Relaxed surfaces of ScFe3Si2 (P6/mmm)

Miller indices refer to the conventional cell with roughly a = 5.0 Å, c = 3.7 Å. A slab's termination, or an adsorbate's site, needn't be the most stable one. Unless it was free, the lattice is the bulk crystal's, which may come from another functional.

A (20-21) slab (36 Fe, 12 Sc and 24 Si atoms), relaxed in r2SCAN:
72
Lattice="9.0554 0 0 -2.7102 9.5301 0 0 0 26.1012" pbc="T T F"
Sc 0.275 0.082 7.756
Si 3.023 3.423 8.048
Si 1.723 8.226 8.038
Fe 6.035 0.428 8.425
Fe 0.863 2.751 8.406
Fe 5.291 2.779 8.404
Fe 4.607 5.186 8.395
Fe 4.005 7.582 8.418
Fe -0.496 7.653 8.398
Si 7.633 2.207 8.593
Si 6.308 6.91 8.581
Sc 3.29 0.924 9.371
Sc 1.954 5.717 9.352
Si 6.406 4.396 9.793
Si 4.988 9.148 9.948
Fe -0.453 3.729 10.216
Fe 4.111 3.746 10.244
Fe -1.13 6.123 10.208
Fe -1.796 8.494 10.241
Fe 0.229 1.361 10.25
Fe 2.738 8.504 10.267
Si 1.827 3.112 10.544
Si 0.478 7.844 10.558
Sc 6.36 1.834 11.174
Sc 5.019 6.555 11.162
Si 1.816 0.514 11.803
Si 0.472 5.286 11.767
Fe 3.388 2.258 12.128
Fe 2.717 4.639 12.132
Fe 7.253 4.64 12.093
Fe 2.044 7.013 12.141
Fe 1.36 9.395 12.137
Fe 5.902 9.4 12.125
Si 4.973 3.994 12.449
Si 3.631 8.756 12.44
Sc 0.459 2.708 13.044
Sc -0.889 7.47 13.057
Si 4.994 1.423 13.661
Si 3.652 6.185 13.652
Fe 2.723 0.778 13.977
Fe 7.266 0.783 13.964
Fe 6.582 3.165 13.96
Fe 1.372 5.539 14.008
Fe 5.908 5.54 13.969
Fe 5.237 7.921 13.973
Si 0.464 0.135 14.298
Si -0.902 4.892 14.335
Sc 3.606 3.624 14.939
Sc 2.266 8.345 14.927
Si 8.147 2.335 15.543
Si 6.798 7.066 15.558
Fe 5.887 1.674 15.835
Fe 1.366 1.685 15.861
Fe 0.7 4.056 15.894
Fe 0.023 6.45 15.885
Fe 4.514 6.433 15.857
Fe -0.659 8.817 15.851
Si 3.637 1.03 16.153
Si 2.219 5.783 16.309
Sc 6.671 4.461 16.749
Sc 5.336 9.255 16.73
Si 2.317 3.269 17.521
Si 0.993 7.972 17.509
Fe 5.3 0.221 17.676
Fe 0.066 2.525 17.704
Fe 4.621 2.597 17.683
Fe 4.019 4.993 17.706
Fe -1.293 7.428 17.695
Fe 3.335 7.399 17.698
Si 6.903 1.953 18.064
Si 5.603 6.756 18.054
Sc 2.005 0.567 18.345

A (11-21) slab (30 Fe, 10 Sc and 20 Si atoms), relaxed in r2SCAN:
60
Lattice="8.5806 0 0 0 9.0554 0 0 0 25.2673" pbc="T T F"
Fe 0 0.073 7.547
Si 1.471 1.815 8.388
Si 7.11 1.815 8.388
Si 2.875 6.319 8.418
Si 5.705 6.319 8.418
Fe 2.153 4.083 8.499
Fe 6.428 4.083 8.499
Fe 2.091 8.573 8.489
Fe 6.49 8.573 8.489
Sc 0 6.579 8.644
Sc 4.29 1.981 8.651
Fe 0 3.386 9.455
Fe 4.29 7.878 9.474
Sc 0 0.507 10.531
Si 2.893 0.463 10.534
Si 5.688 0.463 10.534
Fe 2.168 2.746 10.534
Fe 6.413 2.746 10.534
Si 1.418 5.004 10.55
Si 7.163 5.004 10.55
Sc 4.29 5.076 10.599
Fe 2.141 7.271 10.564
Fe 6.439 7.271 10.564
Fe 4.29 2.05 11.597
Fe 0 6.571 11.612
Fe 2.145 1.372 12.619
Fe 6.435 1.372 12.619
Sc 0 3.635 12.634
Si 2.87 3.635 12.634
Si 5.71 3.635 12.634
Fe 2.145 5.899 12.649
Fe 6.435 5.899 12.649
Si 1.407 8.163 12.634
Sc 4.29 8.163 12.634
Si 7.174 8.163 12.634
Fe 0 0.699 13.655
Fe 4.29 5.22 13.671
Sc 4.29 2.193 14.668
Si 1.417 2.266 14.717
Si 7.163 2.266 14.717
Fe 2.168 4.524 14.733
Fe 6.413 4.524 14.733
Sc 0 6.763 14.736
Si 2.893 6.808 14.733
Si 5.688 6.808 14.733
Fe 2.141 9.054 14.703
Fe 6.439 9.054 14.703
Fe 0 3.884 15.813
Fe 4.29 8.448 15.793
Sc 0 0.691 16.623
Sc 4.29 5.29 16.616
Si 2.875 0.951 16.85
Si 5.705 0.951 16.85
Fe 2.152 3.187 16.768
Fe 6.428 3.187 16.768
Fe 2.09 7.752 16.779
Fe 6.49 7.752 16.779
Si 1.471 5.455 16.879
Si 7.109 5.455 16.879
Fe 0 7.197 17.721

A (30-31) slab (48 Fe, 16 Sc and 32 Si atoms), relaxed in r2SCAN:
96
Lattice="4.954 0 0 0 24.3055 0 0 0 25.6041" pbc="T T F"
Fe 2.477 1.735 7.544
Si 2.477 7.43 8.118
Si 0 19.597 8.112
Si 2.477 23.733 8.082
Fe 1.215 9.448 8.163
Fe 3.739 9.448 8.163
Si 0 11.511 8.206
Fe 1.252 21.643 8.161
Fe 3.702 21.643 8.161
Sc 0 3.644 8.33
Sc 2.477 16 8.343
Fe 2.477 5.284 8.842
Fe 0 17.443 8.836
Si 2.477 11.192 9.231
Si 0 15.179 9.302
Si 0 23.33 9.339
Fe 1.234 1.027 9.438
Fe 3.72 1.027 9.438
Fe 1.221 13.171 9.405
Fe 3.733 13.171 9.405
Si 2.477 3.054 9.452
Sc 0 7.175 9.495
Sc 2.477 19.38 9.502
Fe 2.477 8.898 10.124
Fe 0 21.047 10.118
Fe 1.233 4.571 10.797
Fe 3.721 4.571 10.797
Si 2.477 6.604 10.809
Sc 0 10.639 10.825
Si 2.477 14.677 10.762
Fe 1.234 16.719 10.777
Fe 3.72 16.719 10.777
Si 0 18.761 10.783
Sc 2.477 22.814 10.784
Si 0 2.518 10.859
Fe 2.477 12.389 11.403
Fe 0 0.233 11.461
Sc 2.477 2.039 12.144
Si 2.477 10.124 12.146
Sc 0 14.211 12.108
Si 2.477 18.234 12.141
Fe 1.237 20.257 12.147
Fe 3.717 20.257 12.147
Si 0 22.278 12.143
Si 0 6.09 12.162
Fe 1.242 8.1 12.165
Fe 3.712 8.1 12.165
Fe 0 3.816 12.831
Fe 2.477 15.946 12.773
Fe 1.235 11.661 13.44
Fe 3.719 11.661 13.44
Si 2.477 13.671 13.443
Si 0 1.528 13.463
Sc 2.477 5.552 13.497
Si 0 9.637 13.458
Sc 0 17.721 13.459
Si 2.477 21.79 13.461
Fe 1.24 23.811 13.457
Fe 3.714 23.811 13.457
Fe 2.477 19.529 14.143
Fe 0 7.372 14.202
Si 2.477 17.244 14.745
Si 2.477 1.001 14.82
Fe 1.243 3.042 14.827
Fe 3.711 3.042 14.827
Si 0 5.085 14.843
Sc 2.477 9.122 14.78
Si 0 13.157 14.795
Fe 1.244 15.19 14.807
Fe 3.71 15.19 14.807
Sc 0 21.254 14.82
Fe 0 10.864 15.48
Fe 2.477 23.021 15.486
Sc 0 0.381 16.102
Sc 2.477 12.586 16.109
Fe 1.256 6.591 16.2
Fe 3.698 6.591 16.2
Si 0 16.708 16.153
Fe 1.243 18.735 16.166
Fe 3.711 18.735 16.166
Si 2.477 4.583 16.301
Si 2.477 20.738 16.265
Si 0 8.57 16.374
Fe 2.477 2.319 16.768
Fe 0 14.478 16.762
Sc 0 3.758 17.26
Sc 2.477 16.118 17.274
Si 2.477 8.251 17.399
Fe 1.262 10.314 17.441
Fe 3.692 10.314 17.441
Fe 1.225 22.425 17.444
Fe 3.729 22.425 17.444
Si 2.477 0.166 17.493
Si 0 12.332 17.486
Si 0 20.335 17.522
Fe 0 18.028 18.061

A (10-11) slab (24 Fe, 8 Sc and 16 Si atoms), relaxed in r2SCAN:
48
Lattice="4.954 0 0 0 11.4492 0 0 0 26.2618" pbc="T T F"
Fe 2.477 1.263 7.491
Si 2.477 3.551 7.874
Si 0 9.327 7.949
Sc 0 2.621 8.942
Fe 1.24 5.29 8.907
Fe 3.714 5.29 8.907
Fe 1.253 11.104 8.856
Fe 3.701 11.104 8.856
Sc 2.477 8.503 9.026
Si 0 7.209 9.64
Si 2.477 1.436 9.842
Fe 2.477 3.771 10.308
Fe 0 9.517 10.328
Si 2.477 6.151 10.707
Si 0 0.384 10.759
Fe 1.236 2.139 11.731
Fe 3.718 2.139 11.731
Sc 0 5.027 11.664
Fe 1.226 7.892 11.679
Fe 3.728 7.892 11.679
Sc 2.477 10.775 11.755
Si 2.477 3.92 12.675
Si 0 9.668 12.681
Fe 2.477 6.274 13.093
Fe 0 0.548 13.169
Si 0 2.902 13.587
Si 2.477 8.603 13.581
Fe 1.241 4.682 14.531
Fe 3.713 4.682 14.531
Sc 0 7.496 14.507
Sc 2.477 1.794 14.598
Fe 1.251 10.379 14.583
Fe 3.703 10.379 14.583
Si 2.477 6.438 15.503
Si 0 0.671 15.555
Fe 2.477 8.754 15.934
Fe 0 3.051 15.954
Si 0 5.385 16.42
Si 2.477 11.062 16.622
Sc 0 9.768 17.236
Sc 2.477 4.201 17.32
Fe 1.237 1.532 17.355
Fe 3.717 1.532 17.355
Fe 1.224 7.167 17.406
Fe 3.73 7.167 17.406
Si 2.477 8.944 18.313
Si 0 3.271 18.388
Fe 0 5.559 18.771

A (21-32) slab (54 Fe, 18 Sc and 36 Si atoms), relaxed in r2SCAN:
108
Lattice="11.4492 0 0 5.0186 11.4211 0 0 0 25.9887" pbc="T T F"
Fe 10.944 0.297 7.514
Fe 7.962 5.968 7.493
Si 9.678 7.546 7.594
Si 7.169 1.883 7.681
Fe 9.494 2.096 8.072
Fe 11.983 7.772 8.111
Sc 10.748 5.027 8.256
Sc 13.489 10.799 8.27
Si 11.812 2.401 8.395
Si 14.29 8.058 8.422
Fe 4.607 9.659 8.65
Fe 2.142 3.93 8.709
Fe 7.866 3.892 8.715
Fe 10.397 9.54 8.706
Si 3.915 5.458 8.821
Si 6.465 11.142 8.795
Fe 6.258 5.663 9.253
Fe 8.761 11.363 9.297
Sc 5.166 2.981 9.373
Sc 7.705 8.61 9.351
Si 6.087 0.273 9.498
Fe 2.133 1.755 9.85
Si 8.567 5.916 9.766
Fe 4.639 7.444 9.829
Fe 10.423 7.43 9.93
Fe 7.905 1.747 9.953
Si 12.249 8.97 10.102
Si 9.675 3.278 10.161
Sc 10.804 0.688 10.536
Fe 12.005 3.563 10.538
Fe 14.539 9.258 10.541
Sc 13.318 6.4 10.595
Si 2.899 3.756 10.936
Si 5.423 9.438 10.894
Fe 4.674 5.331 11.15
Fe 7.186 11.031 11.118
Fe 12.877 11.016 11.128
Fe 10.373 5.296 11.185
Si 3.938 1.211 11.297
Si 6.451 6.904 11.295
Fe 6.272 1.369 11.731
Sc 10.055 9.962 11.702
Sc 7.528 4.247 11.795
Fe 8.779 7.087 11.778
Si 8.612 1.608 12.182
Si 11.104 7.307 12.199
Fe 4.67 3.184 12.379
Fe 10.401 3.16 12.422
Fe 7.181 8.882 12.361
Fe 12.908 8.871 12.392
Si 12.175 4.717 12.608
Si 14.693 10.428 12.57
Sc 1.803 2.09 12.994
Fe 3.055 4.955 13.007
Sc 4.313 7.8 12.994
Fe 5.569 10.646 12.981
Si 5.381 5.172 13.419
Si 7.899 10.883 13.381
Fe 4.655 1.019 13.567
Fe 10.385 0.995 13.61
Fe 7.166 6.73 13.597
Fe 12.893 6.719 13.627
Si 6.443 2.571 13.807
Si 8.97 8.293 13.79
Fe 11.295 8.513 14.21
Sc 12.546 11.353 14.194
Fe 8.783 2.81 14.258
Sc 10.019 5.639 14.286
Si 11.118 2.968 14.692
Si 13.623 8.696 14.694
Fe 9.701 10.305 14.803
Fe 15.401 10.27 14.839
Fe 7.197 4.584 14.861
Fe 12.888 4.569 14.871
Si 0.707 0.423 15.053
Si 3.202 6.162 15.095
Fe 5.535 6.342 15.447
Sc 6.756 9.201 15.393
Fe 3.051 0.617 15.451
Sc 4.251 3.491 15.453
Si 5.381 0.902 15.828
Si 7.825 6.631 15.887
Fe 7.151 2.432 16.036
Fe 1.474 2.424 16.139
Fe 9.651 8.171 16.059
Fe 3.986 8.156 16.159
Si 11.507 9.685 16.223
Si 8.969 3.906 16.49
Sc 9.889 1.198 16.615
Sc 12.369 6.99 16.638
Fe 11.314 4.237 16.692
Fe 13.816 9.938 16.735
Si 2.16 4.458 17.193
Si 4.71 10.142 17.168
Fe 1.464 0.25 17.28
Fe 7.189 0.288 17.274
Fe 4.018 5.942 17.339
Fe 9.677 6.06 17.283
Si 3.243 1.778 17.593
Si 5.785 7.542 17.567
Sc 6.586 4.801 17.718
Sc 9.326 10.574 17.732
Fe 5.561 2.084 17.917
Fe 8.092 7.829 17.878
Si 7.886 2.296 18.308
Si 10.396 8.054 18.394
Fe 4.111 3.882 18.475
Fe 12.113 9.632 18.496
